Relaxed structures from a DFT study of a Si dangling bond (backed by three Si) near the interface of nitrided SiO2 on Si(001)

They can include metastable forms and reference structures, such as a clean host or a free molecule. Learned potentials proposed many of the starting structures, and made any amorphous part.

A periodic cell (H4N9O79Si169, charge +1), relaxed in HSE06:
261
Lattice="12.1738 0 0 0 12.1738 0 0.1774 0.0424 29.7856" pbc="T T T"
O 0.741 5.757 0.163
O 4.876 9.834 0.192
O 7.216 2.59 0.345
Si 10.701 11.732 0.344
Si 1.611 0.297 0.378
Si 8.763 3.048 0.576
Si 4.024 5.377 0.578
Si 10.766 7.881 0.619
Si 6.367 10.364 0.627
Si 5.781 1.914 0.682
O 1.287 3.405 0.672
Si 3.425 9.273 0.731
Si 8.494 6.99 0.752
Si 0.073 6.34 1.578
Si 9.795 1.262 1.753
Si 1.41 2.205 1.772
Si 10.942 9.882 1.821
Si 4.856 3.663 1.922
Si 8.614 4.961 1.909
Si 3.755 7.289 1.894
Si 7.351 8.643 1.919
Si 6.102 0.035 2.017
Si 2.42 10.935 1.968
Si 11.642 1.845 3.12
Si 10.56 5.444 3.108
Si 1.838 6.759 3.14
Si 8.028 0.617 3.228
Si 6.738 4.324 3.213
Si 3.081 2.969 3.268
Si 5.558 7.919 3.255
Si 9.167 9.289 3.256
Si 0.598 10.305 3.252
Si 4.237 11.643 3.308
Si 0.038 0.027 4.538
Si 7.381 2.475 4.543
Si 11.059 3.654 4.537
Si 2.432 4.886 4.495
Si 9.858 7.332 4.453
Si 6.15 6.108 4.611
Si 1.252 8.511 4.596
Si 4.897 9.763 4.576
Si 3.703 1.245 4.701
Si 8.58 11.031 4.67
Si 9.209 3.083 5.897
Si 0.667 4.284 5.924
Si 4.271 5.491 5.887
Si 8.029 6.728 5.874
Si 11.602 7.923 5.926
Si 3.087 9.139 5.934
Si 6.723 10.383 5.944
Si 1.837 0.623 5.961
Si 5.577 1.862 5.955
Si 10.433 11.616 5.965
Si 6.144 0.026 7.31
Si 9.809 1.272 7.289
Si 1.265 2.472 7.297
Si 4.919 3.694 7.278
Si 8.604 4.913 7.264
Si 0.051 6.109 7.285
Si 3.696 7.306 7.278
Si 7.377 8.539 7.257
Si 11.024 9.758 7.289
Si 2.473 10.962 7.293
Si 7.989 0.631 8.635
Si 3.097 3.075 8.645
Si 6.755 4.319 8.618
Si 10.41 5.52 8.647
Si 5.541 7.918 8.615
Si 9.188 9.156 8.632
Si 4.304 11.583 8.64
Si 11.622 1.875 8.659
Si 1.878 6.717 8.651
Si 0.67 10.343 8.664
Si 0.061 0.021 9.983
Si 3.689 1.236 9.983
Si 7.373 2.473 9.954
Si 11.033 3.71 10.002
Si 2.508 4.907 10.02
Si 6.155 6.128 10.014
Si 9.796 7.343 10.011
Si 1.272 8.524 10.039
Si 4.907 9.739 9.982
Si 8.585 10.974 9.992
Si 5.534 1.862 11.285
Si 9.192 3.104 11.315
Si 6.742 10.341 11.317
Si 10.422 11.572 11.337
Si 1.878 0.615 11.358
Si 0.681 4.3 11.373
Si 4.328 5.552 11.391
Si 7.979 6.732 11.381
Si 11.611 7.932 11.395
Si 3.102 9.138 11.397
Si 9.848 1.277 12.617
Si 6.093 12.186 12.606
Si 1.307 2.453 12.696
Si 4.99 3.685 12.659
Si 8.603 4.892 12.726
Si 7.349 8.555 12.735
Si 11.02 9.777 12.745
Si 2.427 10.959 12.75
Si 12.22 6.101 12.754
Si 3.713 7.358 12.821
Si 7.964 0.627 13.842
Si 11.658 1.821 14.036
Si 3.181 3.093 13.987
Si 4.316 11.549 14.036
Si 6.771 4.297 14.074
Si 10.42 5.425 14.125
Si 1.829 6.743 14.141
Si 9.19 9.155 14.07
Si 5.576 7.965 14.18
Si 0.625 10.351 14.194
Si 7.481 2.437 15.313
Si 8.585 11.098 15.276
Si 3.698 1.258 15.351
Si 2.518 4.853 15.362
Si 9.795 7.29 15.385
Si 12.193 0.05 15.514
Si 11.053 3.569 15.479
Si 6.171 6.058 15.503
Si 4.959 9.848 15.541
Si 1.183 8.523 15.601
Si 5.845 1.105 16.186
Si 6.688 11.086 16.646
Si 9.408 2.391 16.681
Si 0.884 3.866 16.705
Si 4.17 5.819 16.721
Si 7.935 6.984 16.735
Si 10.132 12.165 16.69
Si 1.842 0.902 16.763
Si 3.181 8.885 16.819
Si 11.38 8.083 16.89
H 10.798 9.455 16.928
O 3.718 7.359 17.014
O 7.237 8.492 17.033
O 1.4 2.401 17.268
O 0.726 4.88 17.961
O 2.334 12.14 18.007
O 9.036 3.198 18.092
O 4.221 5.161 18.211
N 9.967 11.342 18.231
N 7.192 10.798 18.332
O 0.418 10.474 18.387
Si 7.036 9.092 18.546
N 3.009 9.483 18.454
Si 1.955 10.788 18.834
Si 8.412 6.683 19.032
O 5.563 8.749 19.055
Si 8.478 11.672 19.079
O 8.177 1.096 19.241
Si 11.188 7.464 19.245
Si 11.198 10.57 19.21
O 8.129 8.273 19.426
Si 8.382 2.695 19.497
Si 0.836 5.218 19.538
O 7.152 5.828 19.544
Si 4.064 8.735 19.631
Si 3.806 5.583 19.73
N 9.952 6.202 19.67
O 0.425 6.785 19.713
O 6.903 3.284 19.848
O 3.715 7.185 19.938
N 10.959 9.015 20.048
O 2.337 4.977 20.071
O 11.876 4.335 20.276
O 1.971 11.037 20.423
O 11.333 11.7 20.38
Si 6.545 4.718 20.54
O 8.756 11.161 20.59
Si 10.364 4.79 20.702
O 4.947 4.909 20.659
N 9.382 3.298 20.786
O 4.029 9.611 20.991
Si 10.081 11.677 21.411
Si 2.909 10.578 21.662
Si 10.726 9.019 21.793
O 7.321 4.97 21.937
O 9.82 0.905 22.059
O 10.494 5.326 22.24
Si 9.299 2.399 22.308
O 9.423 8.194 22.253
O 3.472 11.939 22.311
O 10.466 10.502 22.415
O 12.035 8.489 22.58
O 2.15 9.714 22.776
O 7.841 2.224 23.027
O 5.832 0.511 23.081
O 10.377 3.002 23.328
Si 7.035 5.637 23.386
Si 10.985 4.478 23.54
O 5.438 5.532 23.463
O 7.433 7.199 23.524
Si 4.301 0.314 23.573
O 0.416 4.434 23.628
Si 0.928 9.117 23.627
Si 8.729 8.162 23.73
Si 6.975 1.223 23.986
O 2.889 5.253 24.013
O 3.841 1.761 24.168
O 8.37 9.64 24.315
O 7.778 4.772 24.534
O 7.904 0.064 24.568
Si 4.368 5.434 24.639
O 1.389 7.919 24.601
O 0.349 10.288 24.562
Si 1.57 4.649 24.728
H 9.648 7.527 24.667
O 4.163 11.389 24.75
O 10.35 5.027 24.912
O 10.267 11.434 25.09
O 6.174 1.955 25.228
Si 8.712 10.988 25.165
Si 4.62 2.459 25.439
O 4.659 4.079 25.476
O 4.53 6.786 25.506
O 1.887 3.309 25.562
Si 8.955 4.636 25.646
Si 11.641 10.913 25.747
O 1.095 5.662 25.868
O 5.349 9.389 25.917
Si 0.873 7.23 25.971
Si 4.351 10.655 26.161
O 9.04 3.146 26.27
O 11.478 7.42 26.251
Si 5.251 7.861 26.481
O 0.321 12.048 26.504
O 2.972 10.009 26.729
O 8.35 10.775 26.723
O 8.686 5.652 26.848
O 6.721 7.363 26.843
N 3.776 2.059 26.909
O 11.245 9.863 26.9
Si 2.288 2.937 27.087
O 1.669 7.802 27.239
O 9.199 8.189 27.268
Si 10.795 8.394 27.337
O 4.835 11.757 27.262
O 10.796 1.512 27.495
Si 8.134 7.003 27.507
Si 9.388 2.276 27.601
O 1.155 2.012 27.726
Si 2.851 8.743 27.741
Si 12.233 0.85 27.77
H 7.266 1.348 27.785
O 4.266 7.942 27.765
N 8.23 1.056 27.869
Si 4.205 0.86 28.061
O 2.328 4.235 28.079
Si 8.442 11.558 28.138
O 11.321 8.098 28.821
O 9.525 3.317 28.854
O 9.864 11.345 28.91
O 2.947 0.439 28.992
O 5.342 1.488 29.026
O 7.952 6.776 29.082
O 7.308 10.861 29.056
H 5.109 5.624 29.206
O 2.566 9.187 29.253
N 0.209 0.121 29.357
Si 2.083 4.691 29.631

A periodic cell (H4N9O79Si169, net moment 1 μB), relaxed in HSE06:
261
Lattice="12.1738 0 0 0 12.1738 0 0.1774 0.0424 29.7856" pbc="T T T"
O 0.738 5.751 0.162
O 4.876 9.832 0.188
O 7.217 2.588 0.338
Si 10.701 11.73 0.344
Si 1.613 0.295 0.379
Si 8.764 3.045 0.577
Si 4.022 5.374 0.579
Si 10.767 7.879 0.618
Si 6.369 10.361 0.626
Si 5.781 1.912 0.683
O 1.287 3.398 0.668
Si 3.426 9.272 0.731
Si 8.496 6.988 0.751
Si 0.072 6.336 1.58
Si 9.795 1.258 1.753
Si 1.41 2.201 1.774
Si 10.943 9.88 1.82
Si 4.856 3.66 1.923
Si 8.614 4.958 1.908
Si 3.754 7.287 1.894
Si 7.352 8.639 1.917
Si 6.103 0.033 2.016
Si 2.422 10.932 1.969
Si 11.642 1.839 3.122
Si 10.561 5.439 3.107
Si 1.838 6.755 3.141
Si 8.028 0.613 3.23
Si 6.739 4.32 3.215
Si 3.082 2.966 3.269
Si 5.559 7.915 3.255
Si 9.168 9.285 3.255
Si 0.599 10.302 3.253
Si 4.238 11.639 3.309
Si 0.038 0.022 4.542
Si 7.381 2.471 4.545
Si 11.058 3.648 4.538
Si 2.432 4.882 4.498
Si 9.858 7.328 4.454
Si 6.15 6.104 4.613
Si 1.252 8.508 4.598
Si 4.899 9.758 4.577
Si 3.703 1.241 4.703
Si 8.58 11.025 4.671
Si 9.209 3.079 5.9
Si 0.665 4.277 5.924
Si 4.271 5.487 5.891
Si 8.029 6.722 5.876
Si 11.602 7.918 5.928
Si 3.089 9.133 5.935
Si 6.723 10.378 5.947
Si 1.838 0.618 5.964
Si 5.577 1.858 5.959
Si 10.431 11.61 5.969
Si 6.144 0.021 7.314
Si 9.808 1.267 7.292
Si 1.264 2.467 7.3
Si 4.919 3.689 7.283
Si 8.603 4.908 7.268
Si 0.049 6.102 7.284
Si 3.695 7.301 7.283
Si 7.376 8.533 7.26
Si 11.021 9.752 7.294
Si 2.476 10.955 7.293
Si 7.987 0.628 8.641
Si 6.754 4.314 8.625
Si 5.54 7.915 8.621
Si 9.184 9.15 8.64
Si 4.303 11.579 8.645
Si 11.622 1.868 8.661
Si 3.097 3.069 8.651
Si 10.411 5.515 8.651
Si 1.873 6.707 8.652
Si 0.673 10.335 8.661
Si 3.688 1.231 9.991
Si 7.371 2.469 9.962
Si 11.033 3.705 10.006
Si 2.509 4.902 10.026
Si 6.153 6.123 10.022
Si 9.79 7.335 10.019
Si 1.265 8.513 10.036
Si 4.905 9.735 9.989
Si 8.58 10.97 9.999
Si 0.068 12.185 9.978
Si 5.533 1.854 11.296
Si 9.196 3.095 11.319
Si 6.734 10.349 11.331
Si 10.43 11.567 11.328
Si 1.876 0.603 11.362
Si 0.685 4.288 11.379
Si 4.328 5.543 11.402
Si 7.975 6.722 11.395
Si 11.604 7.93 11.4
Si 3.09 9.127 11.391
Si 9.848 1.259 12.608
Si 6.086 12.188 12.634
Si 1.316 2.444 12.707
Si 4.991 3.677 12.672
Si 8.592 4.875 12.739
Si 7.343 8.556 12.74
Si 2.429 10.941 12.746
Si 12.219 6.095 12.752
Si 3.713 7.359 12.824
Si 11.005 9.776 12.752
Si 7.971 0.658 13.841
Si 11.653 1.815 14.028
Si 3.192 3.061 14.008
Si 4.279 11.562 14.04
Si 6.774 4.255 14.101
Si 10.419 5.42 14.121
Si 1.828 6.738 14.14
Si 9.168 9.181 14.086
Si 5.57 7.98 14.189
Si 0.616 10.355 14.185
Si 7.422 2.365 15.341
Si 8.544 11.13 15.289
Si 3.752 1.237 15.375
Si 2.522 4.844 15.356
Si 9.789 7.294 15.371
Si 12.193 0.054 15.514
Si 11.047 3.564 15.475
Si 6.166 6.051 15.485
Si 4.964 9.88 15.545
Si 1.182 8.527 15.592
Si 5.777 1.253 16.552
Si 1.863 0.919 16.733
Si 9.374 2.406 16.658
Si 0.88 3.865 16.695
Si 4.17 5.825 16.71
Si 7.929 6.976 16.718
Si 6.635 11.212 16.669
Si 10.123 12.18 16.677
Si 3.19 8.895 16.8
Si 11.375 8.086 16.876
H 10.792 9.457 16.927
O 3.711 7.362 17.008
O 7.237 8.483 17.01
O 1.387 2.404 17.267
O 0.719 4.884 17.953
O 2.325 12.15 17.994
O 9.034 3.207 18.092
O 4.228 5.171 18.205
N 9.972 11.352 18.228
N 7.199 10.803 18.331
N 3.013 9.491 18.442
O 0.422 10.468 18.382
Si 7.042 9.104 18.511
Si 1.959 10.798 18.815
Si 8.411 6.687 19.013
O 5.571 8.752 19.037
Si 8.481 11.671 19.075
Si 11.187 7.469 19.229
Si 11.2 10.578 19.196
O 8.197 1.096 19.269
O 8.132 8.278 19.4
Si 8.383 2.697 19.489
Si 0.837 5.226 19.525
O 7.155 5.837 19.546
Si 4.073 8.743 19.609
Si 3.81 5.593 19.719
N 9.951 6.207 19.663
O 0.423 6.792 19.705
O 6.907 3.287 19.86
O 3.72 7.195 19.933
N 10.961 9.02 20.041
O 2.339 4.989 20.062
O 11.881 4.346 20.279
O 1.978 11.045 20.409
O 11.345 11.7 20.377
Si 6.545 4.724 20.532
O 8.767 11.156 20.589
Si 10.365 4.799 20.691
O 4.947 4.919 20.657
N 9.387 3.304 20.783
O 4.035 9.613 20.98
Si 10.089 11.679 21.402
Si 2.912 10.578 21.642
Si 10.727 9.024 21.778
O 7.319 4.975 21.936
O 9.831 0.905 22.061
O 10.493 5.332 22.236
O 9.422 8.201 22.245
Si 9.306 2.4 22.295
O 3.474 11.934 22.309
O 10.475 10.505 22.412
O 12.029 8.488 22.579
O 2.148 9.717 22.762
O 7.849 2.222 23.023
O 5.837 0.509 23.079
O 10.378 3.004 23.325
Si 7.039 5.639 23.381
Si 10.983 4.481 23.53
O 5.442 5.541 23.468
O 7.441 7.2 23.531
Si 4.305 0.311 23.565
O 0.416 4.437 23.626
Si 0.928 9.12 23.613
Si 8.737 8.166 23.721
Si 6.981 1.224 23.979
O 2.892 5.253 24.011
O 3.843 1.757 24.164
O 8.373 9.641 24.315
O 7.778 4.771 24.533
O 7.905 0.066 24.571
Si 4.37 5.434 24.637
O 1.392 7.924 24.593
O 0.355 10.288 24.559
Si 1.571 4.651 24.724
H 9.662 7.536 24.657
O 4.169 11.389 24.749
O 10.352 5.027 24.907
O 10.27 11.435 25.09
O 6.178 1.958 25.222
Si 8.715 10.989 25.162
Si 4.623 2.457 25.433
O 4.659 4.077 25.473
O 4.527 6.783 25.511
O 1.887 3.311 25.56
Si 8.957 4.635 25.64
Si 11.645 10.911 25.742
O 1.103 5.667 25.865
O 5.352 9.387 25.917
Si 0.878 7.235 25.963
O 11.483 7.419 26.248
Si 4.356 10.655 26.158
O 9.044 3.147 26.269
Si 5.252 7.859 26.481
O 0.323 12.045 26.503
O 2.976 10.011 26.728
O 8.353 10.774 26.721
O 8.688 5.651 26.844
O 6.722 7.361 26.844
N 3.778 2.057 26.905
O 11.249 9.861 26.896
Si 2.289 2.936 27.084
O 1.672 7.806 27.232
O 9.202 8.186 27.263
Si 10.798 8.392 27.334
O 4.838 11.757 27.261
O 10.798 1.511 27.493
Si 8.138 7.001 27.504
Si 9.391 2.275 27.599
O 1.156 2.01 27.72
Si 2.854 8.745 27.74
Si 12.235 0.847 27.769
H 7.269 1.35 27.798
O 4.269 7.944 27.766
N 8.233 1.054 27.867
Si 4.207 0.86 28.058
O 2.328 4.232 28.078
Si 8.444 11.556 28.136
O 11.321 8.094 28.818
O 9.527 3.314 28.853
O 9.867 11.343 28.906
O 2.947 0.439 28.989
O 5.343 1.488 29.023
O 7.957 6.773 29.078
O 7.309 10.859 29.053
H 5.102 5.621 29.203
O 2.567 9.187 29.251
N 0.211 0.12 29.356
Si 2.082 4.686 29.632

A periodic cell (H4N9O79Si169, charge -1), relaxed in HSE06:
261
Lattice="12.1738 0 0 0 12.1738 0 0.1774 0.0424 29.7856" pbc="T T T"
O 0.733 5.742 0.158
O 4.874 9.827 0.183
O 7.213 2.583 0.332
Si 10.698 11.725 0.342
Si 1.611 0.289 0.377
Si 8.76 3.039 0.575
Si 4.017 5.367 0.578
Si 10.765 7.874 0.615
Si 6.366 10.356 0.623
Si 5.778 1.907 0.68
O 1.284 3.388 0.661
Si 8.495 6.982 0.749
Si 3.423 9.266 0.729
Si 0.068 6.328 1.579
Si 9.79 1.252 1.751
Si 1.406 2.194 1.773
Si 10.94 9.874 1.817
Si 4.852 3.653 1.922
Si 8.609 4.953 1.906
Si 3.75 7.281 1.891
Si 7.348 8.633 1.914
Si 6.099 0.027 2.013
Si 2.419 10.926 1.966
Si 11.638 1.832 3.12
Si 10.557 5.432 3.106
Si 1.833 6.749 3.139
Si 8.023 0.606 3.229
Si 6.735 4.314 3.215
Si 3.077 2.959 3.268
Si 5.555 7.908 3.253
Si 9.164 9.278 3.253
Si 0.595 10.295 3.252
Si 4.235 11.633 3.308
Si 0.033 0.014 4.542
Si 7.376 2.464 4.545
Si 11.053 3.641 4.537
Si 2.426 4.875 4.497
Si 9.854 7.321 4.454
Si 6.144 6.097 4.613
Si 1.247 8.501 4.597
Si 4.895 9.751 4.576
Si 3.698 1.234 4.702
Si 8.575 11.018 4.67
Si 9.204 3.071 5.901
Si 0.66 4.268 5.924
Si 4.266 5.479 5.891
Si 8.024 6.714 5.877
Si 11.597 7.911 5.928
Si 3.085 9.125 5.935
Si 6.719 10.37 5.948
Si 1.833 0.61 5.965
Si 5.572 1.85 5.96
Si 10.426 11.602 5.97
Si 6.138 0.013 7.315
Si 9.802 1.259 7.294
Si 1.258 2.459 7.302
Si 4.913 3.681 7.284
Si 8.598 4.9 7.271
Si 12.216 6.093 7.284
Si 3.688 7.293 7.284
Si 7.371 8.524 7.262
Si 11.015 9.742 7.297
Si 2.471 10.946 7.293
Si 7.981 0.62 8.644
Si 6.749 4.305 8.629
Si 5.534 7.904 8.623
Si 9.177 9.139 8.644
Si 4.297 11.571 8.647
Si 11.616 1.859 8.663
Si 3.091 3.06 8.653
Si 10.405 5.505 8.654
Si 1.866 6.696 8.653
Si 0.669 10.326 8.661
Si 3.683 1.223 9.995
Si 7.363 2.46 9.967
Si 11.028 3.696 10.01
Si 2.505 4.893 10.029
Si 6.146 6.113 10.027
Si 9.779 7.321 10.026
Si 1.257 8.502 10.037
Si 4.899 9.725 9.989
Si 8.572 10.96 10.002
Si 0.063 12.176 9.979
Si 5.527 1.844 11.303
Si 9.191 3.085 11.323
Si 6.724 10.342 11.333
Si 10.424 11.559 11.328
Si 1.87 0.593 11.366
Si 0.683 4.274 11.384
Si 4.324 5.531 11.409
Si 7.965 6.705 11.408
Si 11.594 7.923 11.403
Si 3.081 9.118 11.389
Si 9.835 1.246 12.611
Si 6.079 12.176 12.641
Si 1.32 2.434 12.719
Si 4.984 3.667 12.684
Si 12.212 6.085 12.75
Si 7.334 8.548 12.742
Si 2.429 10.931 12.747
Si 8.573 4.851 12.755
Si 3.71 7.354 12.824
Si 10.989 9.769 12.755
Si 7.958 0.67 13.845
Si 11.644 1.806 14.021
Si 3.202 3.019 14.029
Si 4.262 11.574 14.045
Si 6.771 4.198 14.131
Si 10.411 5.407 14.118
Si 1.823 6.728 14.136
Si 9.147 9.194 14.094
Si 5.561 7.986 14.197
Si 0.607 10.355 14.176
Si 2.52 4.829 15.345
Si 8.497 11.139 15.3
Si 3.852 1.233 15.419
Si 7.303 2.274 15.396
Si 9.778 7.29 15.355
Si 12.193 0.053 15.511
Si 11.024 3.547 15.474
Si 6.157 6.033 15.467
Si 4.976 9.908 15.549
Si 1.18 8.526 15.581
Si 9.315 2.397 16.628
Si 1.899 0.922 16.693
Si 0.871 3.852 16.681
Si 4.164 5.823 16.698
Si 7.914 6.97 16.698
Si 6.574 11.353 16.688
Si 10.108 12.18 16.659
Si 3.197 8.901 16.778
Si 5.702 1.41 16.911
Si 11.366 8.086 16.858
H 10.784 9.457 16.915
O 3.705 7.362 16.992
O 7.231 8.479 16.98
O 1.387 2.396 17.245
O 0.714 4.871 17.945
O 2.314 12.149 17.976
O 9.015 3.203 18.078
O 4.225 5.183 18.2
N 9.972 11.354 18.22
N 7.198 10.817 18.321
N 3.012 9.492 18.426
O 0.421 10.458 18.375
Si 7.041 9.122 18.469
Si 1.959 10.802 18.793
Si 8.403 6.695 18.992
O 5.574 8.757 19.014
Si 8.479 11.668 19.068
Si 11.181 7.472 19.21
Si 11.197 10.582 19.18
O 8.224 1.093 19.306
O 8.13 8.288 19.366
Si 8.374 2.697 19.476
Si 0.836 5.228 19.51
O 7.152 5.848 19.549
Si 4.078 8.749 19.585
Si 3.809 5.603 19.709
N 9.944 6.213 19.652
O 0.419 6.795 19.686
O 6.909 3.292 19.88
O 3.723 7.204 19.928
N 10.96 9.02 20.031
O 2.337 5.002 20.058
O 11.881 4.357 20.28
O 1.979 11.047 20.393
O 11.349 11.698 20.37
Si 6.542 4.731 20.527
O 8.772 11.142 20.584
Si 10.36 4.806 20.676
O 4.945 4.933 20.657
N 9.388 3.31 20.772
O 4.038 9.614 20.965
Si 10.091 11.678 21.387
Si 2.911 10.575 21.62
Si 10.723 9.027 21.761
O 7.317 4.985 21.935
O 9.832 0.902 22.058
O 10.486 5.337 22.229
O 9.416 8.207 22.235
Si 9.309 2.4 22.273
O 3.471 11.926 22.305
O 10.479 10.506 22.405
O 12.019 8.484 22.574
O 2.143 9.717 22.745
O 7.853 2.222 23.016
O 5.838 0.507 23.074
O 10.375 3.005 23.314
Si 7.039 5.644 23.377
Si 10.977 4.482 23.515
O 5.441 5.549 23.47
O 7.444 7.202 23.543
Si 4.305 0.305 23.554
O 0.41 4.439 23.622
Si 0.924 9.12 23.596
Si 8.74 8.171 23.712
Si 6.984 1.227 23.967
O 2.889 5.25 24.005
O 3.841 1.751 24.158
O 8.37 9.644 24.311
O 7.77 4.77 24.533
O 7.903 0.069 24.572
Si 4.366 5.432 24.633
H 9.672 7.548 24.646
O 1.389 7.926 24.583
O 0.356 10.286 24.553
Si 1.566 4.651 24.716
O 4.174 11.387 24.745
O 10.348 5.024 24.899
O 10.269 11.435 25.088
O 6.178 1.959 25.212
Si 8.714 10.99 25.156
Si 4.622 2.453 25.424
O 4.654 4.073 25.467
O 4.519 6.778 25.515
O 1.882 3.311 25.554
Si 8.956 4.632 25.632
Si 11.645 10.906 25.734
O 1.106 5.669 25.86
O 5.351 9.383 25.915
Si 0.878 7.237 25.952
O 11.482 7.414 26.243
Si 4.357 10.654 26.153
O 9.043 3.145 26.267
Si 5.249 7.855 26.479
O 0.322 12.04 26.5
O 2.978 10.011 26.724
O 8.352 10.772 26.716
O 8.689 5.647 26.839
O 6.719 7.356 26.843
N 3.775 2.054 26.897
O 11.248 9.856 26.889
Si 2.287 2.933 27.076
O 1.671 7.81 27.223
O 9.201 8.183 27.256
Si 10.797 8.387 27.328
O 4.838 11.754 27.257
O 10.796 1.508 27.488
Si 8.137 6.996 27.499
Si 9.389 2.273 27.595
O 1.154 2.005 27.712
Si 2.852 8.745 27.735
Si 12.233 0.842 27.765
H 7.268 1.347 27.795
O 4.266 7.944 27.764
N 8.232 1.051 27.863
Si 4.204 0.858 28.053
O 2.325 4.227 28.074
Si 8.443 11.552 28.131
O 11.318 8.09 28.812
O 9.525 3.309 28.85
O 9.866 11.339 28.901
O 2.944 0.436 28.983
O 5.339 1.487 29.018
O 7.308 10.855 29.049
O 7.958 6.768 29.073
H 5.094 5.613 29.199
O 2.564 9.185 29.247
N 0.209 0.116 29.351
Si 2.078 4.679 29.629
